Relaxed point defects in ZrSnPt (F-43m)

Each is one defect in a periodic cell, named by the atoms that it adds and removes. Nearby atoms may have rearranged, and its site needn't be the most stable one. Unless it was free, the lattice is the bulk crystal's, which may come from another functional.

One Zr vacancy (Pt16Sn16Zr15, charge -1, atomic moments summing to 2.1 μB), relaxed in r2SCAN+rVV10:
47
Lattice="-6.3573 6.3573 -6.3573 6.3573 6.3573 -6.3573 -6.3573 -6.3573 -6.3573" pbc="T T T"
Pt -4.767 4.771 -14.309
Sn -6.357 3.183 -12.715
Zr -3.174 3.175 -12.708
Sn -3.178 6.36 -12.715
Pt -11.091 1.621 -11.097
Pt -4.772 1.586 -11.131
Pt -1.589 4.766 -11.129
Sn 0 0.001 -9.609
Zr -9.54 -0.006 -9.543
Sn -6.357 0.002 -9.534
Zr -3.174 0.009 -9.542
Zr -6.362 3.183 -9.535
Sn -3.168 3.169 -9.548
Zr -0.007 3.178 -9.54
Zr -3.182 6.365 -9.532
Sn 0 6.359 -9.54
Zr 0.006 9.54 -9.54
Pt -1.589 1.589 -7.952
Pt -4.732 4.737 -7.98
Pt -4.767 -1.592 -7.947
Pt -7.947 1.595 -7.946
Pt 1.584 4.773 -7.945
Pt -1.584 7.944 -7.944
Sn -6.357 -3.249 -6.359
Zr -3.182 -3.183 -6.367
Zr -6.357 0.001 -6.36
Sn -3.178 0.002 -6.358
Zr 0.001 0.001 -6.359
Zr -3.182 3.185 -6.353
Sn 0 3.178 -6.358
Zr 3.183 3.186 -6.366
Sn -6.357 3.251 -6.359
Sn -3.264 6.358 -6.36
Zr 0 6.359 -6.359
Sn 3.265 6.358 -6.359
Pt -1.589 -1.586 -4.765
Pt -4.767 1.595 -4.772
Pt 1.59 1.589 -4.765
Pt -1.584 4.773 -4.773
Pt 4.734 4.738 -4.739
Sn -3.169 -3.169 -3.172
Zr -3.174 -0.006 -3.174
Sn -3.188 3.189 -3.19
Zr 0.007 3.178 -3.177
Sn 3.169 3.17 -3.171
Sn 0.001 0.002 -3.109
Pt -1.624 1.622 -1.622

One Pt vacancy (Pt15Sn16Zr16, charge -2, atomic moments summing to 1.3 μB), relaxed in r2SCAN+rVV10:
47
Lattice="-6.3573 6.3573 -6.3573 6.3573 6.3573 -6.3573 -6.3573 -6.3573 -6.3573" pbc="T T T"
Zr -3.301 6.468 -16.009
Zr -6.355 3.184 -15.896
Pt -4.773 4.763 -14.304
Sn -9.578 0.044 -12.674
Sn -6.38 3.178 -12.717
Zr -3.172 3.179 -12.719
Zr -6.355 6.355 -12.725
Sn -3.178 6.358 -12.736
Zr -12.593 0.109 -12.609
Pt -4.768 1.589 -11.129
Pt -1.589 4.768 -11.132
Zr 0.124 3.066 -9.652
Sn 0.041 0.044 -9.583
Sn -9.577 3.136 -9.582
Sn -9.535 -3.161 -9.539
Zr -6.355 -3.178 -9.534
Sn -3.178 -3.178 -9.521
Sn -6.38 0.001 -9.54
Zr -3.172 -0.001 -9.539
Zr -6.364 3.178 -9.539
Sn -3.156 3.178 -9.54
Sn -0.001 6.339 -9.539
Zr -3.18 6.355 -9.534
Pt -4.773 -1.585 -7.955
Pt -7.947 1.591 -7.95
Pt -1.589 1.587 -7.95
Pt -4.764 4.763 -7.955
Pt -1.589 7.944 -7.952
Pt 1.594 4.771 -7.947
Zr -6.355 -0.007 -6.363
Sn -3.178 -0.018 -6.36
Sn -6.359 3.196 -6.36
Zr -3.181 3.184 -6.363
Sn -0.001 3.179 -6.379
Zr 3.176 3.179 -6.367
Zr -0.007 6.356 -6.363
Sn 3.2 6.358 -6.359
Zr -3.301 -3.29 -6.251
Sn -6.316 -3.222 -6.317
Pt -1.589 -1.589 -4.77
Pt -4.768 1.589 -4.772
Pt 1.589 1.589 -4.771
Pt -1.589 4.766 -4.774
Pt 4.767 4.766 -4.771
Zr -3.181 -0.007 -3.181
Sn -0.001 0 -3.164
Pt -1.59 1.59 -1.594

One Pt vacancy (Pt15Sn16Zr16, charge -4), relaxed in r2SCAN+rVV10:
47
Lattice="-6.3573 6.3573 -6.3573 6.3573 6.3573 -6.3573 -6.3573 -6.3573 -6.3573" pbc="T T T"
Zr -3.336 6.492 -16.033
Zr -6.349 3.192 -15.899
Pt -4.776 4.752 -14.292
Sn -9.588 0.055 -12.663
Sn -6.384 3.177 -12.716
Zr -3.16 3.175 -12.714
Zr -6.349 6.359 -12.733
Sn -3.178 6.358 -12.733
Zr -12.558 0.133 -12.585
Pt -4.768 1.588 -11.129
Pt -1.595 4.774 -11.134
Zr 0.157 3.04 -9.677
Sn 0.051 0.054 -9.594
Sn -9.587 3.126 -9.594
Sn -9.535 -3.162 -9.539
Zr -6.349 -3.181 -9.525
Sn -3.178 -3.178 -9.523
Sn -6.384 0.002 -9.541
Zr -3.16 0.004 -9.543
Zr -6.376 3.173 -9.545
Sn -3.152 3.177 -9.541
Sn -0.001 6.342 -9.54
Zr 3.169 6.343 -9.542
Zr -3.186 6.357 -9.526
Pt -4.775 -1.574 -7.966
Pt -4.762 4.751 -7.967
Pt -1.583 7.943 -7.958
Pt -7.941 1.592 -7.945
Pt -1.594 1.585 -7.945
Pt 1.598 4.783 -7.936
Zr -6.349 -0.015 -6.36
Sn -3.177 -0.015 -6.36
Sn -6.359 3.194 -6.36
Zr -3.186 3.192 -6.361
Sn 0 3.178 -6.376
Zr 3.169 3.175 -6.376
Zr -0.019 6.36 -6.359
Sn 3.205 6.359 -6.358
Sn -6.306 -3.233 -6.306
Zr -3.336 -3.316 -6.227
Pt -1.584 -1.583 -4.768
Pt -4.768 1.59 -4.772
Pt 1.589 1.589 -4.77
Pt -1.583 4.76 -4.775
Pt 4.76 4.76 -4.769
Sn -0.002 0 -3.166
Pt -1.596 1.592 -1.6

One Sn vacancy (Pt16Sn15Zr16, charge -2), relaxed in r2SCAN+rVV10:
47
Lattice="-6.3573 6.3573 -6.3573 6.3573 6.3573 -6.3573 -6.3573 -6.3573 -6.3573" pbc="T T T"
Pt -4.812 7.901 -17.468
Pt -7.958 1.606 -14.284
Pt -4.768 4.763 -14.307
Zr -3.178 9.534 -12.929
Sn -9.537 0.008 -12.712
Zr -6.361 0.008 -12.72
Sn -6.36 3.186 -12.71
Zr -3.178 3.175 -12.725
Sn -3.174 6.36 -12.721
Zr -0.004 12.708 -12.716
Pt -1.601 11.109 -11.153
Pt -4.767 1.585 -11.131
Pt -1.592 4.768 -11.128
Sn -0.016 6.376 -9.552
Zr -9.533 0.038 -9.539
Sn -6.341 -0.016 -9.549
Zr -3.179 -0.01 -9.542
Sn -0.015 -0.016 -9.528
Zr -6.419 3.174 -9.539
Sn -3.187 3.181 -9.541
Zr 0.039 3.179 -9.542
Zr -3.177 6.368 -9.54
Zr -0.009 9.535 -9.541
Pt -7.909 1.538 -7.965
Pt -1.593 1.59 -7.955
Pt -4.77 4.773 -7.952
Pt 1.542 4.81 -7.969
Pt -7.941 -4.765 -7.948
Pt -4.751 -1.607 -7.926
Sn -6.351 -3.183 -6.353
Zr -6.349 -0.009 -6.361
Sn -3.173 -0.002 -6.358
Zr 0.01 0.011 -6.368
Sn -6.364 3.171 -6.37
Zr -3.182 3.182 -6.359
Sn 0.004 3.184 -6.369
Sn 3.176 6.35 -6.368
Zr -3.174 -3.174 -6.148
Pt -1.545 -1.538 -4.758
Pt -4.77 1.593 -4.776
Pt 1.603 1.607 -4.796
Pt -1.584 4.763 -4.777
Zr -3.179 -0.047 -3.183
Sn 0.017 0.02 -3.174
Sn -3.176 3.176 -3.184
Zr 0.013 3.181 -3.181
Sn 3.181 3.18 -3.183

One interstitial Zr atom (Pt16Sn16Zr17, charge +2), relaxed in r2SCAN+rVV10:
49
Lattice="-6.3573 6.3573 -6.3573 6.3573 6.3573 -6.3573 -6.3573 -6.3573 -6.3573" pbc="T T T"
Sn -6.322 6.297 -15.838
Pt -4.777 4.784 -14.321
Zr -3.221 3.275 -12.814
Zr -6.368 0.009 -12.705
Zr -9.52 3.163 -12.704
Sn -6.358 3.175 -12.713
Sn -3.175 6.378 -12.716
Zr -0.004 6.37 -12.71
Zr -3.175 9.522 -12.713
Pt -4.718 1.586 -11.126
Zr -1.587 1.588 -11.126
Pt 1.543 1.582 -11.131
Pt -7.946 4.764 -11.126
Pt -1.589 4.772 -11.128
Pt -4.767 7.945 -11.127
Pt -1.587 11.115 -11.127
Zr -9.52 0.01 -9.551
Zr -6.374 3.162 -9.551
Sn -6.358 0.001 -9.539
Sn -9.537 3.174 -9.54
Sn -3.213 3.235 -9.479
Zr -3.171 6.371 -9.544
Sn -0.001 6.374 -9.536
Sn -3.175 9.515 -9.536
Zr -0.003 9.52 -9.54
Zr -3.221 -0.1 -9.439
Zr 0.044 3.274 -9.44
Pt -4.759 4.753 -7.961
Pt -4.777 -1.607 -7.93
Pt -7.947 1.588 -7.95
Pt -1.589 1.586 -7.942
Pt 1.604 4.786 -7.928
Pt -1.587 7.945 -7.948
Zr -6.313 6.257 -6.457
Sn -6.322 -3.123 -6.416
Sn -6.359 3.155 -6.358
Sn 3.148 6.299 -6.414
Sn -3.171 6.357 -6.357
Sn -3.175 -0.002 -6.336
Zr -0.004 0.003 -6.345
Zr -3.171 3.17 -6.343
Sn -0.001 3.178 -6.34
Pt -4.767 1.587 -4.769
Pt -1.587 4.766 -4.769
Zr -3.174 0.001 -3.192
Sn -0.002 -0.002 -3.202
Sn -3.175 3.178 -3.198
Zr -0.003 3.173 -3.194
Pt -1.587 1.586 -1.599

One interstitial Sn atom (Pt16Sn17Zr16, charge -2), loosely relaxed in r2SCAN+rVV10:
49
Lattice="-6.3573 6.3573 -6.3573 6.3573 6.3573 -6.3573 -6.3573 -6.3573 -6.3573" pbc="T T T"
Zr -3.206 6.205 -15.884
Pt -1.643 1.668 -14.319
Pt -4.83 4.732 -14.291
Pt -1.535 7.812 -14.211
Zr -6.423 0.009 -12.705
Sn -3.258 0.062 -12.653
Sn -6.396 3.155 -12.734
Zr -3.207 3.19 -12.71
Sn -0.029 3.158 -12.727
Sn -3.199 6.31 -12.709
Zr -0.009 6.319 -12.706
Sn -0.021 9.519 -12.713
Zr -3.204 9.443 -12.561
Pt 1.403 1.464 -11.25
Pt 1.509 7.964 -11.192
Pt -1.644 -1.608 -11.062
Pt -4.79 1.603 -11.109
Pt -1.575 4.738 -11.11
Sn -9.127 2.484 -10.209
Sn -6.392 -0.03 -9.558
Sn -0.03 -0.017 -9.559
Zr -6.308 3.148 -9.552
Zr -3.195 6.325 -9.554
Sn 3.107 9.557 -9.576
Zr -3.205 0 -9.524
Sn -3.138 3.166 -9.547
Zr 0.109 3.165 -9.546
Sn 0.001 6.331 -9.53
Zr -0.052 9.517 -9.55
Sn 4.124 4.438 -8.329
Pt -4.82 -1.583 -7.979
Pt -1.577 1.599 -7.976
Pt -4.758 4.74 -7.979
Pt -1.615 7.909 -7.991
Pt 1.51 4.825 -7.887
Zr -3.212 -3.175 -6.495
Sn -3.193 0.002 -6.393
Zr -0.014 0.003 -6.391
Zr -3.196 3.16 -6.394
Sn 0.004 3.178 -6.385
Sn -3.23 6.333 -6.381
Zr 6.224 6.286 -6.434
Pt -1.537 -1.506 -4.881
Pt 1.522 1.531 -4.762
Pt -1.61 4.719 -4.813
Zr -3.218 0.2 -3.267
Sn -0.014 0.014 -3.201
Sn 3.112 3.141 -3.172
Zr -0.047 3.167 -3.201

Zr in place of one Pt atom (Pt15Sn16Zr17, charge +1, atomic moments summing to 0.6 μB), loosely relaxed in r2SCAN+rVV10:
48
Lattice="-6.3573 6.3573 -6.3573 6.3573 6.3573 -6.3573 -6.3573 -6.3573 -6.3573" pbc="T T T"
Zr -3.109 6.288 -15.821
Pt -4.775 4.733 -14.271
Pt -1.568 7.947 -14.279
Sn -9.519 0.01 -12.706
Sn -3.207 0.017 -12.699
Sn -6.36 3.163 -12.699
Zr -3.201 3.186 -12.726
Sn -3.209 6.374 -12.714
Zr -0.023 6.366 -12.726
Sn 0.007 9.514 -12.699
Pt -4.78 1.589 -11.126
Zr 1.46 1.609 -11.107
Pt -1.642 4.813 -11.124
Pt 1.581 7.946 -11.128
Sn -6.36 0.016 -9.553
Sn -3.2 3.165 -9.551
Sn 0.006 6.376 -9.551
Sn 3.147 9.535 -9.555
Sn -0.059 -0.057 -9.479
Zr -3.201 -0.011 -9.529
Sn -9.52 3.174 -9.542
Zr -6.354 3.187 -9.528
Zr -3.176 6.351 -9.531
Zr 3.176 6.35 -9.534
Zr -0.023 9.527 -9.528
Zr -0.116 3.306 -9.41
Pt -4.775 -1.556 -7.983
Pt -4.779 4.74 -7.975
Pt -1.566 7.949 -7.976
Pt 4.713 7.939 -7.996
Pt -1.642 1.592 -7.902
Pt 1.583 4.796 -7.919
Zr 6.222 6.225 -6.49
Sn -6.416 -3.121 -6.415
Zr -3.109 -3.106 -6.428
Zr -3.176 3.184 -6.364
Zr 3.176 3.181 -6.365
Zr -0.001 6.347 -6.368
Sn -3.209 0.002 -6.341
Zr -0.023 -0.011 -6.35
Sn 0.006 3.164 -6.34
Pt -1.568 -1.563 -4.769
Pt 1.581 1.587 -4.77
Pt -1.566 4.74 -4.766
Pt 4.713 4.719 -4.776
Sn 0.007 0.017 -3.201
Zr -0.023 3.187 -3.189
Sn 3.147 3.161 -3.18

Zr in place of one Pt atom (Pt15Sn16Zr17, charge -1, atomic moments summing to 0.8 μB), relaxed in r2SCAN+rVV10:
48
Lattice="-6.3573 6.3573 -6.3573 6.3573 6.3573 -6.3573 -6.3573 -6.3573 -6.3573" pbc="T T T"
Sn -6.38 6.327 -15.867
Zr -3.137 6.306 -15.849
Pt -4.77 4.73 -14.272
Zr -9.47 3.236 -12.778
Sn -3.178 0.012 -12.704
Sn -6.35 3.164 -12.704
Zr -3.176 3.182 -12.723
Zr -6.361 6.35 -12.72
Sn -3.19 6.367 -12.715
Zr -3.172 9.539 -12.72
Pt -4.766 1.586 -11.128
Pt -7.909 4.801 -11.127
Pt -1.625 4.806 -11.127
Pt -4.765 7.944 -11.128
Pt -1.621 11.084 -11.128
Sn -6.358 0.012 -9.552
Sn -3.178 3.163 -9.553
Sn 0.016 6.361 -9.551
Zr -3.171 -0.007 -9.534
Sn -9.506 3.2 -9.511
Zr -6.358 3.18 -9.535
Zr -0.054 3.239 -9.468
Sn -6.342 6.368 -9.544
Zr -3.172 6.351 -9.534
Zr -0.003 9.535 -9.534
Pt -4.768 -1.551 -7.991
Pt -4.764 4.726 -7.987
Pt -1.552 7.943 -7.985
Pt -7.913 1.589 -7.915
Pt -1.621 1.586 -7.912
Pt 1.594 4.803 -7.91
Sn -6.398 -3.137 -6.403
Zr -6.362 -0.002 -6.366
Zr -3.172 3.178 -6.365
Sn 0.015 3.166 -6.351
Zr -6.41 6.284 -6.424
Sn -3.15 6.329 -6.382
Zr -0.002 6.351 -6.365
Sn -3.191 0.002 -6.348
Sn -6.343 3.167 -6.349
Zr -4.787 -4.751 -4.788
Pt -4.766 1.587 -4.771
Pt -1.556 4.731 -4.773
Zr -3.172 -0.008 -3.178
Sn -3.191 3.175 -3.193
Zr -0.005 3.182 -3.183
Sn 3.166 3.165 -3.186
Pt -1.625 1.585 -1.633

Zr in place of one Pt atom (Pt15Sn16Zr17, charge -3, atomic moments summing to 0.7 μB), loosely relaxed in r2SCAN+rVV10:
48
Lattice="-6.3573 6.3573 -6.3573 6.3573 6.3573 -6.3573 -6.3573 -6.3573 -6.3573" pbc="T T T"
Sn -6.387 6.307 -15.859
Zr -3.18 6.341 -15.882
Pt -4.773 4.719 -14.262
Sn -3.162 0.009 -12.707
Sn -6.367 3.163 -12.707
Zr -3.161 3.172 -12.72
Zr -6.352 6.351 -12.723
Sn -3.186 6.364 -12.719
Zr -3.181 9.532 -12.727
Pt -4.765 1.584 -11.133
Zr 1.546 1.631 -11.087
Pt -1.62 4.805 -11.142
Pt -4.766 7.942 -11.128
Pt -1.621 11.081 -11.128
Sn -6.367 0.01 -9.554
Sn -3.164 3.165 -9.552
Zr -3.161 -0.003 -9.545
Sn -9.497 3.205 -9.512
Zr -6.364 3.174 -9.543
Zr -0.009 3.208 -9.509
Zr -3.176 6.349 -9.532
Sn -6.346 6.361 -9.539
Sn 0.009 6.357 -9.546
Sn -3.186 9.525 -9.538
Zr 0.003 9.535 -9.538
Pt -4.773 -1.545 -7.998
Pt -4.756 4.722 -7.995
Pt -1.559 7.939 -7.985
Pt -7.914 1.592 -7.918
Pt -1.62 1.575 -7.912
Pt 1.609 4.81 -7.906
Zr -3.18 -3.165 -6.375
Sn -6.388 -3.142 -6.41
Zr -6.352 -0.006 -6.367
Sn -3.186 -0.002 -6.353
Sn -6.346 3.178 -6.356
Zr -3.176 3.184 -6.368
Sn 0.009 3.171 -6.36
Zr -6.348 6.344 -6.373
Sn -3.16 6.341 -6.376
Zr -0.013 6.352 -6.365
Pt -1.556 -1.558 -4.767
Pt -4.766 1.588 -4.775
Pt -1.559 4.732 -4.778
Zr -3.181 -0.01 -3.185
Sn -3.186 3.178 -3.191
Zr 0.002 3.179 -3.182
Pt -1.622 1.589 -1.636

Zr in place of one Sn atom (Pt16Sn15Zr17, charge +4, atomic moments summing to 1.3 μB), relaxed in r2SCAN+rVV10:
48
Lattice="-6.3573 6.3573 -6.3573 6.3573 6.3573 -6.3573 -6.3573 -6.3573 -6.3573" pbc="T T T"
Zr -3.184 6.247 -15.896
Pt -4.795 4.752 -14.289
Sn -9.504 0.012 -12.707
Sn -6.369 3.134 -12.712
Zr -3.18 3.177 -12.714
Sn -0.001 3.208 -12.712
Sn -3.215 6.366 -12.726
Zr -0.035 6.376 -12.741
Sn -0.011 9.58 -12.724
Pt -1.577 -1.575 -11.114
Pt -4.746 1.571 -11.148
Pt -11.044 1.663 -11.056
Pt -8.012 4.698 -11.059
Pt -1.606 4.782 -11.144
Pt 1.562 7.962 -11.15
Sn -6.369 0.007 -9.585
Sn -0.003 6.353 -9.571
Zr -3.18 0.005 -9.542
Sn -0.001 0.007 -9.511
Zr -9.499 3.178 -9.542
Zr -6.223 3.18 -9.539
Sn -3.166 3.179 -9.54
Zr -0.084 3.178 -9.54
Zr -3.179 6.353 -9.538
Zr -0.004 9.536 -9.539
Pt -4.795 -1.57 -7.967
Pt -8.012 1.66 -8.021
Pt 1.671 4.692 -8.027
Pt -1.576 7.932 -7.965
Pt -7.934 -4.753 -7.937
Pt -1.606 1.574 -7.937
Pt -4.745 4.787 -7.933
Zr -3.185 -3.177 -6.473
Sn -3.215 -0.007 -6.353
Sn -0.003 3.148 -6.366
Zr -3.179 3.181 -6.367
Zr 0.023 6.331 -6.388
Sn 3.21 6.348 -6.371
Zr -6.338 -6.334 -6.338
Zr -0.034 -0.022 -6.342
Zr 3.173 3.177 -6.25
Pt 1.562 1.569 -4.757
Pt -1.576 4.753 -4.788
Zr -3.184 0.112 -3.185
Sn -3.183 3.179 -3.184
Zr -0.004 3.18 -3.182
Sn 3.174 3.178 -3.182
Sn -0.011 -0.004 -3.139

Sn in place of one Pt atom (Pt15Sn17Zr16, charge +2, atomic moments summing to 1.4 μB), relaxed in r2SCAN+rVV10:
48
Lattice="-6.3573 6.3573 -6.3573 6.3573 6.3573 -6.3573 -6.3573 -6.3573 -6.3573" pbc="T T T"
Sn -6.436 6.264 -15.806
Pt -4.749 4.762 -14.298
Zr -9.469 3.232 -12.765
Zr -6.333 0.006 -12.711
Sn -3.188 0.011 -12.705
Sn -6.349 3.181 -12.716
Zr -3.198 3.177 -12.715
Zr -6.346 6.361 -12.698
Sn -3.177 6.364 -12.712
Zr -3.169 9.537 -12.701
Sn 1.453 1.553 -11.171
Pt -4.767 1.591 -11.125
Pt -7.933 4.78 -11.131
Pt -1.589 4.784 -11.131
Pt -4.759 7.945 -11.129
Pt -1.601 11.103 -11.115
Sn -6.344 6.362 -9.564
Zr -3.167 6.352 -9.553
Zr -9.472 -0.044 -9.488
Sn -6.35 0.001 -9.536
Zr -3.197 0.002 -9.54
Zr -6.337 3.176 -9.541
Sn -3.174 3.171 -9.545
Sn 3.238 3.253 -9.464
Sn 0.016 6.369 -9.535
Sn -3.181 9.524 -9.537
Zr 0.009 9.513 -9.54
Zr -0.088 3.279 -9.438
Pt -4.749 -1.581 -7.954
Pt -4.751 4.746 -7.97
Pt -1.573 7.95 -7.961
Pt -7.934 1.586 -7.937
Pt -1.589 1.586 -7.933
Pt 1.603 4.799 -7.918
Sn -6.438 -3.088 -6.454
Zr -6.497 6.207 -6.51
Zr -6.346 0.02 -6.356
Sn -3.177 0.005 -6.353
Sn -6.344 3.153 -6.355
Zr -3.167 3.163 -6.365
Sn -3.089 6.285 -6.43
Sn 0.016 3.181 -6.348
Pt -4.76 1.588 -4.772
Pt -1.572 4.754 -4.766
Zr -3.169 0.016 -3.179
Sn -3.181 3.18 -3.192
Zr 0.009 3.176 -3.204
Pt -1.601 1.602 -1.614

Sn in place of one Pt atom (Pt15Sn17Zr16, charge -2), loosely relaxed in r2SCAN+rVV10:
48
Lattice="-6.3573 6.3573 -6.3573 6.3573 6.3573 -6.3573 -6.3573 -6.3573 -6.3573" pbc="T T T"
Zr -6.35 3.173 -15.875
Zr -3.22 6.518 -15.906
Sn -9.544 3.168 -15.836
Sn -6.424 6.288 -15.813
Pt -7.937 1.594 -14.284
Pt -4.759 4.777 -14.281
Pt -1.531 7.945 -14.243
Zr -6.346 0.042 -12.674
Sn -3.224 0.037 -12.679
Sn -6.362 3.199 -12.705
Zr -3.183 3.195 -12.708
Zr -6.312 6.393 -12.707
Sn -3.154 6.367 -12.701
Sn -11.42 1.245 -11.475
Pt -7.936 -1.568 -11.123
Pt -4.761 1.615 -11.102
Pt -1.563 4.782 -11.119
Pt 1.611 7.959 -11.099
Zr 0.206 3.149 -9.567
Sn -3.1 3.165 -9.552
Sn -6.325 6.387 -9.6
Zr -3.164 6.36 -9.554
Zr -6.35 -3.159 -9.544
Sn -9.544 -3.119 -9.549
Sn -6.362 0.012 -9.519
Zr -3.183 0.009 -9.522
Zr -6.37 3.185 -9.532
Sn 3.211 3.223 -9.495
Sn 0.009 6.367 -9.513
Zr 3.179 6.354 -9.53
Pt -4.72 4.709 -8.007
Pt -4.758 -1.564 -7.94
Pt -1.562 1.598 -7.935
Pt 1.588 4.842 -7.875
Zr -6.635 6.065 -6.651
Sn -3.083 6.26 -6.455
Sn -6.426 -3.094 -6.43
Zr -3.164 3.162 -6.357
Zr 3.179 3.187 -6.363
Zr -6.312 0.01 -6.324
Sn -3.154 0.016 -6.35
Sn -6.326 3.116 -6.33
Sn 0.01 3.204 -6.349
Zr -3.22 -3.189 -6.2
Pt -1.531 -1.526 -4.773
Pt 1.611 1.617 -4.758
Pt 4.729 4.728 -4.731
Pt -1.629 1.629 -1.632

Sn in place of one Pt atom (Pt15Sn17Zr16, charge -4), loosely relaxed in r2SCAN+rVV10:
48
Lattice="-6.3573 6.3573 -6.3573 6.3573 6.3573 -6.3573 -6.3573 -6.3573 -6.3573" pbc="T T T"
Zr -6.346 3.18 -15.881
Sn -9.541 3.171 -15.82
Pt -7.911 1.612 -14.299
Pt -4.752 4.782 -14.288
Sn -0.106 3.284 -12.807
Zr -6.351 0.034 -12.684
Sn -3.236 0.037 -12.68
Sn -6.355 3.205 -12.711
Zr -3.18 3.206 -12.718
Zr -6.312 6.395 -12.717
Sn -3.151 6.363 -12.716
Sn 1.215 1.235 -11.473
Pt -7.911 -1.581 -11.106
Pt -4.752 1.622 -11.095
Pt -7.875 4.833 -11.149
Pt -1.579 4.795 -11.111
Pt -4.735 7.974 -11.117
Zr -9.596 0.218 -9.597
Zr 0.23 3.13 -9.587
Sn -6.322 6.381 -9.605
Zr -6.346 -3.164 -9.535
Sn -9.54 -3.102 -9.546
Sn -6.356 0.006 -9.512
Zr -3.182 -0.001 -9.511
Sn -9.467 3.242 -9.477
Zr -6.377 3.201 -9.517
Sn -3.095 3.175 -9.542
Zr -3.149 6.363 -9.534
Sn 0.012 6.359 -9.512
Sn -0.114 -0.097 -9.428
Pt -4.714 4.719 -7.999
Pt -4.753 -1.571 -7.935
Pt -7.873 1.569 -7.884
Pt -1.579 1.607 -7.922
Pt 1.579 4.844 -7.874
Zr -6.654 6.04 -6.68
Sn -3.151 0.002 -6.354
Zr -3.15 3.184 -6.355
Sn 0.012 3.206 -6.358
Zr 3.187 3.186 -6.38
Sn -3.056 6.28 -6.439
Zr -6.312 0.001 -6.323
Sn -6.322 3.113 -6.335
Zr -3.24 -3.24 -6.141
Pt -4.735 1.601 -4.744
Pt 4.713 4.713 -4.742
Zr -3.169 -0.018 -3.173
Pt -1.643 1.621 -1.645

Sn in place of one Pt atom (Pt15Sn17Zr16, charge +1, atomic moments summing to 0.7 μB), loosely relaxed in r2SCAN+rVV10:
48
Lattice="-6.3573 6.3573 -6.3573 6.3573 6.3573 -6.3573 -6.3573 -6.3573 -6.3573" pbc="T T T"
Sn -9.546 3.165 -15.857
Sn -6.44 6.259 -15.812
Pt -7.946 1.599 -14.282
Pt -4.749 4.783 -14.292
Pt -1.553 7.94 -14.259
Zr -6.337 0.031 -12.686
Sn -3.219 0.029 -12.688
Zr -9.504 3.198 -12.658
Sn -6.353 3.199 -12.705
Zr -3.196 3.19 -12.712
Sn -3.157 6.364 -12.703
Zr -3.162 9.55 -12.706
Sn 1.326 1.342 -11.378
Pt -7.945 -1.565 -11.118
Pt -4.768 1.606 -11.111
Pt -1.553 4.772 -11.113
Pt -4.748 7.963 -11.13
Pt -1.62 11.088 -11.093
Sn -9.546 -3.14 -9.552
Sn -3.128 3.165 -9.552
Zr -3.16 6.357 -9.561
Sn -6.353 0.012 -9.518
Zr -3.195 0.005 -9.527
Zr -9.505 0.06 -9.519
Zr -6.347 3.191 -9.526
Zr 0.071 3.205 -9.512
Sn 3.232 3.241 -9.475
Sn 0.014 6.369 -9.515
Zr 0.003 9.515 -9.522
Pt -4.731 4.727 -7.989
Pt -4.749 -1.575 -7.933
Pt -1.553 1.604 -7.944
Pt 1.588 4.824 -7.893
Zr -6.615 6.098 -6.619
Sn -6.442 -3.094 -6.459
Sn -3.095 6.264 -6.453
Sn -3.157 0.015 -6.353
Zr -3.16 3.156 -6.359
Zr -6.329 0.018 -6.332
Zr 0.028 0.028 -6.342
Sn -6.33 3.126 -6.333
Sn 0.014 3.202 -6.347
Pt -1.553 -1.542 -4.777
Pt -4.748 1.587 -4.753
Zr -3.162 0.011 -3.167
Sn 0.027 0.026 -3.234
Zr 0.003 3.195 -3.203
Pt -1.62 1.624 -1.63

Sn in place of one Pt atom (Pt15Sn17Zr16, charge -1, atomic moments summing to 0.6 μB), loosely relaxed in r2SCAN+rVV10:
48
Lattice="-6.3573 6.3573 -6.3573 6.3573 6.3573 -6.3573 -6.3573 -6.3573 -6.3573" pbc="T T T"
Sn -9.545 3.167 -15.844
Sn -6.43 6.268 -15.806
Pt -7.942 1.596 -14.282
Pt -4.754 4.775 -14.281
Pt -1.543 7.945 -14.251
Zr -6.343 0.038 -12.679
Sn -3.22 0.037 -12.68
Sn -6.36 3.199 -12.703
Zr -3.187 3.194 -12.709
Zr -6.32 6.39 -12.702
Sn -3.154 6.365 -12.702
Sn 1.275 1.283 -11.434
Pt -7.942 -1.566 -11.121
Pt -4.763 1.612 -11.105
Pt -1.553 4.777 -11.117
Pt -1.623 11.084 -11.088
Sn -9.545 -3.127 -9.55
Zr -9.549 0.127 -9.552
Sn -3.107 3.165 -9.552
Zr -3.159 6.359 -9.555
Sn -6.361 0.014 -9.519
Zr -3.188 0.008 -9.523
Zr -6.36 3.188 -9.529
Zr 0.157 3.168 -9.548
Sn 3.22 3.228 -9.489
Sn 0.013 6.369 -9.512
Zr 0.005 9.521 -9.519
Pt -4.719 4.717 -8
Pt -4.755 -1.564 -7.942
Pt -1.553 1.6 -7.94
Pt 1.595 4.839 -7.878
Zr -6.634 6.072 -6.645
Sn -6.431 -3.089 -6.449
Sn -3.154 0.015 -6.352
Zr -3.159 3.162 -6.359
Zr 3.187 3.19 -6.355
Sn -3.095 6.273 -6.444
Zr -6.32 0.015 -6.327
Sn -6.327 3.118 -6.331
Sn 0.013 3.204 -6.348
Zr -3.191 -3.192 -6.233
Pt -1.543 -1.533 -4.772
Pt 1.612 1.611 -4.764
Pt -4.746 1.596 -4.748
Zr -3.171 0.004 -3.17
Sn 0.03 0.029 -3.242
Zr 0.005 3.197 -3.197
Pt -1.623 1.629 -1.633
